Relaxed point defects in YAl3O6 (C2/c)

Each is one defect in a periodic cell, named by the atoms that it adds and removes. Nearby atoms may have rearranged, and its site needn't be the most stable one. Unless it was free, the lattice is the bulk crystal's, which may come from another functional.

O in place of one Al atom (Al23O49Y8, charge -5), loosely relaxed in r2SCAN:
80
Lattice="-7.8533 0 -6.0868 1.9041 -8.5236 -4.8953 -1.9041 -8.5236 4.8953" pbc="T T T"
Y -6.419 -6.905 -9.739
O -5.636 -8.897 -8.14
O -6.146 -12.116 -7.874
O -5.948 -6.282 -7.558
Al -7.352 -5.036 -7.298
Y -7.455 -10.299 -7.056
Al -4.649 -11.832 -7
Al -5.409 -7.759 -6.832
Al -2.51 -9.198 -6.729
O -3.803 -10.399 -6.516
O -3.761 -7.754 -6.201
O -4.226 -13.042 -5.754
O -6.6 -8.287 -5.683
O -4.225 -4.533 -5.68
O -6.962 -13.797 -5.515
O -5.913 -10.985 -5.443
O 0.612 -8.965 -5.334
O -7.085 -5.069 -5.337
O -6.933 -2.32 -5.158
O -2.235 -9.224 -4.759
Y -8.319 -7.04 -4.849
Al -5.487 -13.612 -4.672
O -2.126 -6.524 -4.608
Al -5.496 -5.059 -4.61
Al -6.514 -9.611 -4.456
Y -3.64 -11.12 -4.366
Al -6.338 -0.88 -4.414
Al -3.5 -7.752 -4.252
Y -3.28 -2.61 -4.189
Al -0.575 -9.411 -4.123
O -4.781 -15.049 -3.946
O -4.867 -6.527 -3.931
Al -1.409 -5.102 -3.873
O -4.676 -0.688 -3.8
O -4.77 -9.221 -3.729
O -5.28 -12.57 -3.263
O 0.027 -10.834 -3.346
O -5.314 -3.951 -3.269
O -7.362 -8.905 -3.074
O 0.057 -5.269 -3.007
O -2.667 -13.073 -2.852
O -0.369 -8.153 -2.927
O -7.886 -6.293 -2.797
O -2.661 -4.523 -2.788
O -8.043 -12.121 -2.642
Y -9.194 -10.276 -2.637
O -3.177 -7.72 -2.369
O -3.142 -16.285 -2.348
O -3.08 -10.508 -2.224
Al -6.426 -11.95 -2.108
O -3.171 -1.911 -2.061
Al -7.27 -7.654 -1.903
Y -4.399 -14.319 -1.827
Al -4.401 -9.242 -1.824
Y -4.391 -5.707 -1.822
Al -1.496 -16.293 -1.702
Al -1.532 -7.675 -1.73
Al -2.228 -3.282 -1.567
Al -2.378 -11.946 -1.544
O -5.744 -10.496 -1.442
O -5.623 -7.722 -1.274
Al 0.439 -13.571 -1.222
O -0.769 -12.133 -0.984
O -0.951 -14.832 -0.949
O -8.459 -8.185 -0.756
O -0.913 -6.319 -0.826
O -1.448 -8.963 -0.594
O -0.757 -3.598 -0.642
O -3.514 -12.551 -0.366
O -3.473 -3.941 -0.379
O -4.033 -9.238 0.087
O -3.937 -6.523 0.28
Al -5.301 -7.751 0.603
Al -2.291 -9.614 0.832
Al -3.303 -5.054 0.96
O -0.479 -10.154 1.23
Al -0.482 -3.526 1.231
O -1.721 -5.068 1.711
O -2.897 -10.955 1.875
O -2.205 -8.261 2.03

O in place of one Al atom (Al23O49Y8, charge -2, atomic moments summing to 0.9 μB), loosely relaxed in r2SCAN:
80
Lattice="-7.8533 0 -6.0868 1.9041 -8.5236 -4.8953 -1.9041 -8.5236 4.8953" pbc="T T T"
Y -6.396 -7.074 -9.713
O -5.723 -8.763 -8.358
O -6.13 -12.052 -7.804
O -6.138 -6.045 -7.635
Y -7.216 -9.902 -7.273
Al -4.497 -12.015 -7.184
Al -2.533 -9.31 -6.712
O -5.375 -6.442 -6.594
O -3.868 -10.58 -6.448
O -3.475 -7.923 -6.109
O -4.259 -13.133 -5.84
O -4.247 -4.458 -5.806
O -6.703 -8.208 -5.737
O -7.084 -13.567 -5.354
O -7.156 -4.972 -5.396
O 0.598 -8.828 -5.218
O -6.893 -2.319 -5.168
O -6.882 -10.833 -5.149
Al -8.303 -12.029 -4.877
Al -5.478 -5.28 -4.852
Al -8.313 -3.504 -4.803
Al -5.455 -13.684 -4.713
O -2.161 -9.445 -4.708
Al -6.289 -9.324 -4.479
O -1.986 -6.597 -4.52
Al -6.338 -0.836 -4.399
Y -3.463 -11.278 -4.269
Al -3.408 -7.865 -4.311
Y -3.504 -2.745 -4.291
Al -0.562 -9.426 -4.051
O -4.848 -15.142 -4.002
O -4.776 -6.621 -3.973
O -4.676 -9.318 -3.766
Al -1.413 -5.12 -3.838
O -4.691 -0.779 -3.771
O -5.252 -12.554 -3.39
O -5.258 -4.119 -3.438
O 0.083 -10.835 -3.309
O -7.477 -8.836 -3.282
O 0.189 -4.998 -3.114
O -8.045 -11.993 -2.917
O -0.384 -8.218 -2.783
O -2.643 -13.126 -2.702
O -7.868 -6.222 -2.727
O -2.622 -4.546 -2.705
O -3.086 -16.29 -2.409
Y -9.249 -10.051 -2.4
Al -6.407 -11.898 -2.273
O -3.173 -7.824 -2.349
O -3.02 -1.956 -2.161
O -3.021 -10.531 -2.127
Al -7.239 -7.668 -1.999
Y -4.393 -5.845 -1.889
Y -4.542 -14.539 -1.807
Al -4.383 -9.288 -1.839
Al -1.576 -7.66 -1.656
Al -1.528 -16.194 -1.64
O -5.787 -10.463 -1.535
Al -2.377 -11.973 -1.392
Al -2.425 -3.384 -1.399
O -5.624 -7.783 -1.322
Al 0.466 -13.527 -1.214
Al 0.293 -4.874 -1.197
O -0.884 -14.774 -0.888
O -8.434 -8.264 -0.893
O -1.011 -6.178 -0.933
O -0.757 -12.06 -0.688
O -0.808 -3.452 -0.709
O -1.348 -8.796 -0.344
O -3.58 -3.981 -0.251
O -3.565 -12.475 -0.22
O -4.116 -9.302 0.103
O -3.93 -6.589 0.271
Al -5.325 -7.81 0.612
Al -2.504 -9.403 0.8
Al -3.346 -5.148 1.053
Y -0.477 -7.006 1.195
O -1.842 -10.825 1.543
O -1.739 -5.02 1.758
O -2.236 -8.267 2.131

O in place of one Al atom (Al23O49Y8, charge -4, atomic moments summing to 0.9 μB), loosely relaxed in r2SCAN:
80
Lattice="-7.8533 0 -6.0868 1.9041 -8.5236 -4.8953 -1.9041 -8.5236 4.8953" pbc="T T T"
Y -6.407 -6.897 -9.747
O -5.618 -8.872 -8.163
O -6.136 -12.124 -7.854
O -5.932 -6.258 -7.564
Al -7.335 -5.006 -7.309
Al -4.618 -11.845 -7.028
Al -5.399 -7.74 -6.857
Al -2.516 -9.19 -6.724
O -3.789 -10.429 -6.465
O -3.754 -7.77 -6.2
O -4.231 -13.029 -5.754
O -6.59 -8.278 -5.694
O -4.222 -4.51 -5.696
O -6.94 -13.819 -5.53
O -6.019 -10.903 -5.409
O 0.599 -8.956 -5.314
O -7.083 -5.065 -5.346
O -6.92 -2.346 -5.134
O -2.198 -9.23 -4.758
Al -8.331 -3.525 -4.842
Al -5.478 -13.632 -4.678
O -2.092 -6.533 -4.624
Al -5.492 -5.075 -4.632
Al -6.222 -9.472 -4.439
Al -6.343 -0.882 -4.44
Y -3.521 -11.182 -4.344
Al -3.439 -7.745 -4.25
Y -3.35 -2.659 -4.219
Al -0.555 -9.406 -4.085
O -4.839 -6.539 -3.952
O -4.795 -15.07 -3.944
Al -1.401 -5.118 -3.865
O -4.688 -0.705 -3.803
O -4.63 -9.204 -3.713
O -5.263 -12.567 -3.286
O 0.037 -10.832 -3.313
O -5.293 -3.965 -3.284
O -7.368 -8.962 -3.228
O 0.083 -5.235 -3.028
O -0.353 -8.154 -2.885
O -2.675 -13.066 -2.837
O -7.879 -6.327 -2.834
O -2.656 -4.555 -2.77
O -8.05 -12.092 -2.641
O -3.147 -7.705 -2.352
O -3.152 -16.312 -2.348
O -2.994 -10.488 -2.166
Al -6.424 -11.936 -2.148
O -3.208 -1.969 -2.073
Al -7.268 -7.718 -1.996
Y -4.41 -14.321 -1.831
Al -4.351 -9.236 -1.809
Y -4.408 -5.734 -1.832
Al -1.515 -16.281 -1.673
Al -1.507 -7.612 -1.715
Al -2.359 -11.969 -1.501
O -5.712 -10.489 -1.49
Al -2.263 -3.331 -1.526
O -5.639 -7.742 -1.312
Al 0.46 -13.593 -1.231
O -0.743 -12.171 -0.995
O -0.963 -14.821 -0.939
Y 0.349 -10.321 -0.932
O -8.459 -8.262 -0.856
O -0.916 -6.224 -0.86
O -0.763 -3.56 -0.638
O -1.396 -8.773 -0.447
O -3.516 -12.535 -0.331
O -3.497 -3.947 -0.342
O -4.072 -9.226 0.074
O -3.964 -6.533 0.283
Al -5.334 -7.764 0.594
Al -2.42 -9.518 0.823
Al -3.311 -5.084 0.982
O -0.9 -10.426 1.215
Y -0.502 -7.016 1.178
O -1.722 -5.074 1.706
O -3.056 -10.866 1.931
O -2.22 -8.243 2.067
Y -1.37 -10.247 3.493

O in place of one Al atom (Al23O49Y8, charge +2, atomic moments summing to 0.8 μB), loosely relaxed in r2SCAN:
80
Lattice="-7.8533 0 -6.0868 1.9041 -8.5236 -4.8953 -1.9041 -8.5236 4.8953" pbc="T T T"
O -5.63 -8.761 -8.222
O -6.148 -12.009 -7.81
O -5.481 -6.544 -7.756
Al -7.369 -13.487 -7.319
Al -4.505 -11.912 -7.17
O -5.315 -7.701 -7.231
Al -2.462 -9.301 -6.729
O -3.9 -10.449 -6.449
O -3.493 -7.79 -6.13
O -4.279 -13.047 -5.843
O -6.747 -8.335 -5.799
O -4.268 -4.572 -5.849
O -7.069 -5.015 -5.461
O -7.119 -13.551 -5.366
O 0.586 -8.759 -5.225
O -6.949 -10.84 -5.107
O -7.007 -2.227 -5.11
O -2.2 -9.319 -4.766
Al -5.47 -13.638 -4.727
Al -5.465 -5.16 -4.726
O -2.039 -6.606 -4.568
Al -6.223 -0.82 -4.484
Al -6.291 -9.392 -4.398
Y -3.463 -11.233 -4.271
Y -3.449 -2.727 -4.289
Al -3.452 -7.805 -4.198
Al -0.599 -9.366 -4.075
O -4.822 -15.078 -3.993
O -4.876 -6.613 -3.976
Y 1.353 -6.97 -3.862
Al -1.442 -5.143 -3.83
O -4.665 -0.737 -3.753
O -4.678 -9.276 -3.748
O -5.256 -12.504 -3.393
O -5.233 -3.996 -3.413
O 0 -10.804 -3.318
O -7.5 -8.767 -3.312
O 0.188 -5.07 -3.09
O -8.082 -12.129 -2.892
O -0.315 -8.212 -2.764
O -2.627 -13.045 -2.721
O -7.885 -6.178 -2.722
O -2.618 -4.549 -2.695
O -3.161 -16.283 -2.367
O -3.154 -7.765 -2.321
Al -6.44 -11.935 -2.249
O -2.983 -1.934 -2.162
O -3.02 -10.472 -2.106
Al -7.238 -7.62 -1.996
Y -4.391 -14.294 -1.861
Al -4.41 -9.266 -1.802
Y -4.413 -5.81 -1.82
Al -1.562 -16.184 -1.704
Al -1.535 -7.648 -1.647
O -5.855 -10.467 -1.521
Al -2.387 -11.92 -1.389
Al -2.435 -3.374 -1.397
O -5.63 -7.765 -1.305
Y 0.425 -10.103 -1.18
Al 0.248 -4.806 -1.177
O -0.934 -14.717 -0.991
O -8.454 -8.202 -0.873
O -0.903 -6.194 -0.92
O -0.771 -12.036 -0.683
O -0.83 -3.421 -0.669
O -3.566 -12.522 -0.252
O -1.31 -8.794 -0.32
O -3.604 -3.967 -0.268
O -4.116 -9.287 0.106
O -3.918 -6.572 0.326
Al -5.327 -7.779 0.618
Al -2.505 -9.41 0.8
Al -3.336 -5.102 1.05
Al -0.486 -12.068 1.245
Y -0.517 -6.927 1.248
Al -0.522 -3.46 1.277
O -1.869 -10.854 1.552
O -1.707 -4.97 1.726
O -2.244 -8.278 2.128
Y -1.432 -10.023 3.661

Y in place of one O atom (Al24O47Y9, charge +1), loosely relaxed in r2SCAN:
80
Lattice="-7.8533 0 -6.0868 1.9041 -8.5236 -4.8953 -1.9041 -8.5236 4.8953" pbc="T T T"
O -6.204 -12.195 -7.868
O -5.39 -9.879 -7.882
Y -4.924 -5.77 -7.53
Al -4.618 -11.599 -7.203
Al -5.216 -8.339 -7.02
Al -2.392 -9.204 -6.66
O -3.699 -10.405 -6.25
O -3.737 -7.693 -6.191
O -4.284 -12.883 -5.94
O -6.504 -8.374 -5.821
O -4.33 -4.426 -5.815
O -7.066 -5.095 -5.457
O -6.923 -2.384 -5.316
O -6.873 -10.925 -5.185
O 0.596 -8.786 -5.227
O -7.099 -13.645 -5.105
Y -8.267 -7.032 -4.917
Al -5.365 -13.51 -4.809
Al -8.319 -12.091 -4.847
O -2.174 -9.183 -4.738
Al -5.518 -4.972 -4.613
O -2.038 -6.542 -4.527
Al -6.334 -0.961 -4.452
Al -6.289 -9.447 -4.449
Al -3.483 -7.706 -4.257
Y -3.376 -11.158 -4.23
Y -3.439 -2.612 -4.229
Al -0.574 -9.406 -4.098
O -4.834 -14.961 -3.965
O -4.85 -6.433 -3.938
Al -1.507 -5.051 -3.845
O -4.685 -9.238 -3.735
Y 1.275 -6.996 -3.748
O -4.708 -0.69 -3.738
O -5.231 -12.447 -3.354
O 0.002 -10.898 -3.427
O -5.296 -3.725 -3.418
O -7.477 -8.881 -3.305
O 0.101 -4.951 -3.205
O -7.957 -12.068 -2.946
O -2.708 -4.44 -2.759
O -2.557 -12.962 -2.736
O -0.315 -8.333 -2.724
O -7.945 -6.304 -2.721
O -3.142 -16.271 -2.341
O -3.2 -7.726 -2.336
Al -6.371 -11.704 -2.225
O -2.922 -10.388 -2.06
O -2.898 -1.856 -2.11
Al -7.298 -7.725 -1.968
Y -4.146 -14.308 -1.773
Al -4.365 -9.164 -1.801
Y -4.454 -5.731 -1.796
Al -1.512 -16.204 -1.688
Al -1.578 -7.703 -1.675
O -5.748 -10.339 -1.454
Al 0.469 -13.588 -1.366
Al -2.368 -11.881 -1.367
Al -2.413 -3.359 -1.405
O -5.675 -7.706 -1.291
Al 0.207 -5.039 -1.302
Y 0.326 -10.213 -1.223
O -0.948 -14.716 -0.994
O -1.123 -6.204 -0.942
O -8.513 -8.317 -0.849
O -0.789 -3.538 -0.762
O -0.758 -12.122 -0.677
O -3.61 -12.47 -0.304
O -1.294 -8.782 -0.313
O -3.589 -3.965 -0.295
O -4.107 -9.203 0.131
O -4.028 -6.521 0.332
Al -5.392 -7.742 0.613
Al -2.492 -9.376 0.794
Al -3.318 -5.104 1.014
Al -0.481 -3.562 1.189
O -1.841 -10.836 1.486
O -1.693 -5.082 1.647
O -2.211 -8.261 2.119
Y -1.451 -10.097 3.636

Y in place of one O atom (Al24O47Y9, charge +3), loosely relaxed in r2SCAN:
80
Lattice="-7.8533 0 -6.0868 1.9041 -8.5236 -4.8953 -1.9041 -8.5236 4.8953" pbc="T T T"
Al -4.353 -9.001 -9.358
O -6.286 -12.208 -7.823
O -6.047 -6.174 -7.553
Y -5.061 -10.489 -7.226
Al -5.196 -7.626 -7.153
Al -2.257 -9.189 -6.632
O -3.346 -10.595 -6.263
O -6.3 -8.668 -6.204
O -3.689 -7.788 -6.201
O -4.325 -13.275 -5.912
O -4.256 -4.526 -5.885
O -7.107 -13.564 -5.398
O -6.831 -10.901 -5.318
O -7.129 -4.945 -5.348
O 0.66 -8.738 -5.111
Al -8.297 -12.05 -4.835
Al -5.436 -5.202 -4.849
O -7.032 -2.087 -4.764
Al -5.483 -13.676 -4.669
O -2.113 -9.163 -4.702
Al -6.222 -9.408 -4.57
O -2.069 -6.512 -4.498
Al -3.449 -7.788 -4.277
Y -3.308 -11.205 -4.182
Y -3.55 -2.674 -4.222
Al -0.535 -9.332 -4.013
O -4.947 -6.656 -4.032
O -4.926 -15.147 -3.913
O -4.64 -9.327 -3.779
Al -1.467 -5.038 -3.802
Y 1.348 -6.874 -3.677
O -4.673 -0.748 -3.702
O -7.437 -8.702 -3.56
O -5.187 -12.459 -3.442
O -5.415 -4.136 -3.41
O -0.05 -10.827 -3.262
O 0.169 -4.916 -3.132
O -8.014 -11.956 -2.929
O -7.8 -6.196 -2.777
O -2.662 -13.033 -2.698
O -2.668 -4.418 -2.702
O -0.302 -8.232 -2.644
Al -6.844 -4.759 -2.629
Y -9.258 -9.99 -2.448
O -3.179 -7.736 -2.355
O -3.135 -16.24 -2.317
Al -6.363 -11.884 -2.293
Al -7.132 -7.715 -2.139
O -2.724 -1.803 -2.129
O -2.829 -10.382 -2.001
Y -4.387 -14.339 -1.778
Al -4.375 -9.232 -1.791
Y -4.274 -5.785 -1.781
Al -1.58 -7.507 -1.69
Al -1.554 -16.2 -1.586
O -5.778 -10.443 -1.526
Al -2.349 -3.316 -1.358
Al -2.483 -11.948 -1.338
O -5.605 -7.754 -1.316
Al 0.241 -13.505 -1.216
Al 0.461 -4.908 -1.211
Y -0.176 -10.052 -1.103
O -8.417 -8.223 -1.088
O -0.995 -6.049 -0.963
O -1.028 -14.715 -0.885
O -0.868 -12.108 -0.664
O -0.716 -3.375 -0.651
O -3.676 -12.456 -0.231
O -1.444 -8.523 -0.242
O -3.521 -3.983 -0.242
O -4.162 -9.256 0.133
O -3.973 -6.567 0.338
Al -5.354 -7.767 0.629
Al -2.586 -9.302 0.868
Y -0.573 -6.89 1.149
Al -3.38 -5.127 1.079
Al -0.531 -3.421 1.237
O -1.71 -10.704 1.415
O -1.784 -5.079 1.776
O -2.236 -8.227 2.217

Y in place of one O atom (Al24O47Y9, charge +5), loosely relaxed in r2SCAN:
80
Lattice="-7.8533 0 -6.0868 1.9041 -8.5236 -4.8953 -1.9041 -8.5236 4.8953" pbc="T T T"
O -5.456 -8.311 -8.226
O -6.232 -11.963 -7.847
Y -5.039 -6.144 -7.617
Al -4.555 -11.891 -7.314
Al -2.338 -9.177 -6.764
O -4.096 -10.299 -6.595
Al -4.953 -8.779 -6.583
O -3.716 -7.637 -6.196
O -4.182 -4.74 -6.055
O -4.252 -12.984 -5.975
O -6.698 -5.554 -5.909
O -6.466 -8.526 -5.814
O 0.516 -8.803 -5.28
O -6.967 -10.956 -5.063
O -7.144 -2.147 -5.059
O -7.113 -13.757 -4.958
O -2.269 -9.242 -4.855
Y -8.25 -7.043 -4.921
Al -5.359 -13.517 -4.779
Al -8.321 -12.14 -4.772
Al -5.368 -5.182 -4.772
O -1.926 -6.61 -4.478
Al -6.31 -0.715 -4.482
Al -6.328 -9.515 -4.331
Y -3.403 -2.647 -4.252
Y -3.354 -11.194 -4.151
Al -3.426 -7.738 -4.201
Al -0.692 -9.308 -4.088
Y 1.217 -7.068 -4.018
O -4.778 -6.535 -3.899
O -4.922 -14.951 -3.818
O -4.675 -9.288 -3.76
O -4.7 -0.66 -3.757
Al -1.427 -5.113 -3.741
O -5.303 -3.851 -3.637
O -5.181 -12.36 -3.456
O -0.259 -10.784 -3.287
O -7.49 -8.759 -3.316
O 0.206 -5.131 -2.989
O -8.015 -12.198 -2.832
O -0.331 -8.213 -2.751
O -7.899 -6.143 -2.769
O -2.524 -12.963 -2.711
O -2.648 -4.466 -2.706
O -3.142 -16.287 -2.37
Y -9.247 -10.029 -2.422
Al -6.341 -11.845 -2.268
O -3.183 -7.788 -2.311
O -3.01 -1.907 -2.145
O -2.983 -10.442 -2.021
Al -7.258 -7.587 -2.022
Al -4.391 -9.221 -1.777
Y -4.364 -5.808 -1.777
Y -4.025 -14.312 -1.691
Al -1.575 -7.653 -1.646
O -5.834 -10.426 -1.468
Al 0.454 -13.507 -1.429
Al -2.447 -3.339 -1.379
Al -2.334 -11.897 -1.326
O -5.679 -7.702 -1.254
O -0.946 -14.73 -1.122
Y 0.281 -10.12 -1.11
Al 0.104 -4.841 -1.146
O -8.514 -8.197 -0.963
O -1.11 -6.157 -0.892
O -0.721 -12.16 -0.625
O -0.837 -3.411 -0.606
O -1.3 -8.775 -0.302
O -3.622 -3.959 -0.284
O -3.523 -12.549 -0.226
O -4.116 -9.244 0.14
O -3.99 -6.538 0.388
Al -5.361 -7.753 0.614
Al -2.491 -9.446 0.793
Al -3.286 -5.089 1.022
Al -0.725 -3.242 1.304
O -1.882 -10.921 1.542
O -1.614 -4.938 1.607
O -2.163 -8.333 2.112
Al -3.41 -7.722 3.095

Y in place of one O atom (Al24O47Y9, charge -1), loosely relaxed in r2SCAN:
80
Lattice="-7.8533 0 -6.0868 1.9041 -8.5236 -4.8953 -1.9041 -8.5236 4.8953" pbc="T T T"
Al -4.591 -9.198 -9.139
O -6.225 -12.159 -7.81
Y -4.78 -5.863 -7.839
O -5.363 -9.825 -7.581
Al -4.562 -11.593 -7.294
Al -5.421 -8.09 -6.881
Al -2.38 -9.185 -6.72
O -3.435 -10.578 -6.362
O -3.703 -7.779 -6.21
O -4.244 -12.885 -6.021
O -4.282 -4.504 -5.918
O -6.671 -8.455 -5.716
O -7.081 -13.626 -5.316
O -7.193 -4.949 -5.339
O 0.563 -8.804 -5.204
O -6.913 -10.973 -5.094
O -7.061 -2.19 -5.115
Al -5.35 -13.484 -4.913
Y -8.295 -7.006 -4.887
Al -5.513 -5.127 -4.805
O -2.162 -9.185 -4.744
O -2.019 -6.536 -4.519
Al -6.329 -9.498 -4.376
Y -3.33 -11.186 -4.295
Al -3.447 -7.74 -4.291
Y -3.542 -2.619 -4.254
O -4.733 -14.945 -4.128
Al -0.587 -9.407 -4.046
O -4.812 -6.499 -3.962
Al -1.501 -5.027 -3.857
O -4.681 -9.28 -3.785
O -4.719 -0.652 -3.767
Y 1.185 -6.944 -3.723
O -5.172 -12.423 -3.453
O -5.327 -3.856 -3.548
O -0.06 -10.903 -3.356
O -7.487 -8.92 -3.226
O 0.096 -4.939 -3.169
O -7.948 -12.146 -2.915
O -2.554 -12.967 -2.773
O -2.711 -4.429 -2.774
O -0.34 -8.332 -2.678
O -7.898 -6.297 -2.733
O -3.12 -16.257 -2.378
O -3.189 -7.75 -2.359
Al -6.323 -11.781 -2.285
Y -9.287 -10.07 -2.323
O -2.807 -1.822 -2.186
O -2.933 -10.4 -2.111
Al -7.29 -7.719 -1.946
Y -4.454 -5.721 -1.871
Y -4.164 -14.3 -1.786
Al -4.355 -9.198 -1.834
Al -1.522 -16.205 -1.658
Al -1.6 -7.7 -1.627
O -5.732 -10.398 -1.509
Al -2.38 -11.882 -1.404
Al -2.369 -3.329 -1.438
Al 0.487 -13.593 -1.269
O -5.637 -7.749 -1.346
Al 0.307 -5.072 -1.184
Y 0.341 -10.22 -1.142
O -0.96 -14.716 -0.984
O -8.541 -8.259 -0.875
O -1.119 -6.196 -0.908
O -0.77 -3.503 -0.731
O -0.809 -12.09 -0.641
O -3.613 -12.433 -0.303
O -1.361 -8.804 -0.289
O -3.527 -3.968 -0.314
O -4.114 -9.228 0.113
O -3.965 -6.536 0.268
Al -5.345 -7.747 0.561
Al -2.526 -9.398 0.858
Al -3.297 -5.116 0.995
Al -0.52 -12.085 1.273
Al -0.503 -3.525 1.265
O -1.841 -10.825 1.574
O -1.722 -5.079 1.723
O -2.215 -8.25 2.15

Y in place of one O atom (Al24O47Y9, charge -3), loosely relaxed in r2SCAN:
80
Lattice="-7.8533 0 -6.0868 1.9041 -8.5236 -4.8953 -1.9041 -8.5236 4.8953" pbc="T T T"
Al -4.588 -9.19 -9.146
O -6.233 -12.137 -7.84
Y -4.822 -5.861 -7.79
O -5.346 -9.846 -7.608
Al -4.581 -11.583 -7.282
Al -5.448 -8.138 -6.832
Al -2.391 -9.176 -6.709
O -3.442 -10.577 -6.344
O -3.725 -7.794 -6.207
O -4.269 -12.865 -5.99
O -4.344 -4.431 -5.943
O -6.62 -8.645 -5.665
O -7.112 -13.684 -5.298
O -7.196 -4.921 -5.348
O -6.947 -11.085 -5.213
O 0.556 -8.786 -5.184
O -7.039 -2.189 -5.13
Al -5.389 -13.481 -4.895
Y -8.175 -7.004 -4.899
Al -5.514 -5.09 -4.813
O -2.176 -9.187 -4.74
O -2.097 -6.541 -4.54
Y -3.385 -11.173 -4.272
Al -3.504 -7.757 -4.286
Al -6.448 -9.685 -4.177
Y -3.517 -2.63 -4.238
O -4.769 -14.957 -4.125
Al -0.598 -9.412 -4.049
O -4.83 -6.472 -3.955
Al -1.536 -5.067 -3.866
Y 1.204 -6.996 -3.754
O -4.712 -0.655 -3.76
O -4.68 -9.27 -3.737
O -5.328 -3.864 -3.508
O -5.204 -12.462 -3.431
O -0.049 -10.902 -3.375
O -7.561 -8.559 -3.399
O 0.06 -5.028 -3.216
O -8.065 -12.426 -2.959
O -2.57 -12.947 -2.787
O -2.705 -4.419 -2.762
O -0.363 -8.321 -2.696
O -7.855 -6.162 -2.666
O -3.136 -16.234 -2.367
Al -6.433 -11.549 -2.356
Y -9.083 -10.122 -2.383
O -3.188 -7.723 -2.338
O -2.816 -1.802 -2.163
O -2.787 -10.355 -2.099
Al -7.285 -7.631 -1.96
Y -4.476 -5.694 -1.871
Y -4.221 -14.249 -1.803
Al -4.287 -9.2 -1.8
Al -1.521 -16.232 -1.662
Al -1.589 -7.683 -1.625
Al -2.377 -11.887 -1.404
O -5.365 -10.552 -1.366
Al -2.364 -3.304 -1.426
Al 0.468 -13.575 -1.296
O -5.641 -7.772 -1.338
Al 0.286 -5.058 -1.219
Y 0.347 -10.233 -1.118
O -0.951 -14.736 -1.007
O -8.492 -8.277 -0.903
O -1.147 -6.16 -0.934
O -0.808 -12.153 -0.682
O -0.77 -3.487 -0.742
O -3.587 -12.458 -0.294
O -1.323 -8.764 -0.278
O -3.535 -3.944 -0.314
O -4.062 -9.156 0.167
O -4.013 -6.489 0.259
Al -5.348 -7.743 0.572
Al -2.477 -9.382 0.87
Al -3.3 -5.098 0.99
Al -0.526 -12.182 1.247
Al -0.493 -3.498 1.24
O -1.802 -10.848 1.528
O -1.724 -5.082 1.707
O -2.213 -8.24 2.146

Y in place of one O atom (Al24O47Y9, charge +2, atomic moments summing to 0.7 μB), loosely relaxed in r2SCAN:
80
Lattice="-7.8533 0 -6.0868 1.9041 -8.5236 -4.8953 -1.9041 -8.5236 4.8953" pbc="T T T"
Al -3.961 -8.01 -9.055
Y -4.606 -10.486 -8.183
O -6.267 -12.09 -7.793
O -6.038 -6.21 -7.61
Al -5.366 -7.69 -6.945
Al -2.331 -9.181 -6.587
O -3.633 -10.418 -6.316
O -3.722 -7.697 -6.169
O -4.275 -13.235 -5.779
O -6.571 -8.256 -5.804
O -4.274 -4.497 -5.797
O -7.107 -13.541 -5.412
O -7.138 -5.072 -5.391
O -7.141 -2.375 -5.252
O -6.977 -10.843 -5.131
O 0.62 -8.763 -5.146
Al -5.477 -5.202 -4.783
O -2.146 -9.183 -4.714
Al -5.531 -13.607 -4.634
Al -6.305 -9.381 -4.463
O -2.017 -6.539 -4.511
Y -3.449 -11.214 -4.335
Al -3.441 -7.781 -4.256
Y -3.429 -2.666 -4.293
Al -0.56 -9.409 -4.034
O -4.861 -15.11 -3.949
O -4.837 -6.579 -3.937
O -4.689 -9.272 -3.769
Al -1.449 -5.053 -3.823
O -4.6 -0.657 -3.765
Y 1.276 -6.916 -3.684
O -5.47 -4.104 -3.373
O -5.227 -12.499 -3.345
O -0.091 -10.925 -3.35
O -7.493 -8.776 -3.326
O 0.166 -4.977 -3.148
O -8.051 -12.037 -2.899
O -7.699 -6.128 -2.758
O -2.701 -4.433 -2.783
O -2.65 -13.072 -2.721
O -0.271 -8.324 -2.667
Al -6.868 -4.619 -2.452
O -3.127 -16.237 -2.327
Y -9.256 -10.062 -2.329
O -3.151 -7.782 -2.342
Al -6.43 -11.893 -2.237
O -2.977 -10.44 -2.15
O -2.884 -1.842 -2.134
Al -7.156 -7.664 -2.04
Al -4.379 -9.268 -1.855
Y -4.249 -5.828 -1.8
Y -4.381 -14.298 -1.723
Al -1.548 -7.681 -1.655
Al -1.529 -16.202 -1.613
O -5.783 -10.45 -1.516
Al -2.444 -11.903 -1.426
Al -2.412 -3.345 -1.424
O -5.585 -7.757 -1.263
Al 0.237 -13.457 -1.211
Al 0.438 -4.987 -1.222
Y 0.229 -10.126 -1.118
O -0.984 -6.197 -0.97
O -0.989 -14.72 -0.912
O -8.417 -7.996 -0.876
O -0.822 -3.562 -0.758
O -0.869 -12.06 -0.658
O -3.616 -12.482 -0.285
O -1.354 -8.738 -0.261
O -3.581 -4.001 -0.302
O -4.072 -9.293 0.115
O -3.856 -6.583 0.329
Al -5.124 -7.815 0.628
Al -2.494 -9.393 0.878
Y -0.515 -6.999 1.145
Al -3.352 -5.097 1.053
Al -0.634 -3.581 1.109
Al -0.517 -12.027 1.298
O -1.892 -10.837 1.584
O -1.749 -5.059 1.766
O -2.233 -8.234 2.174
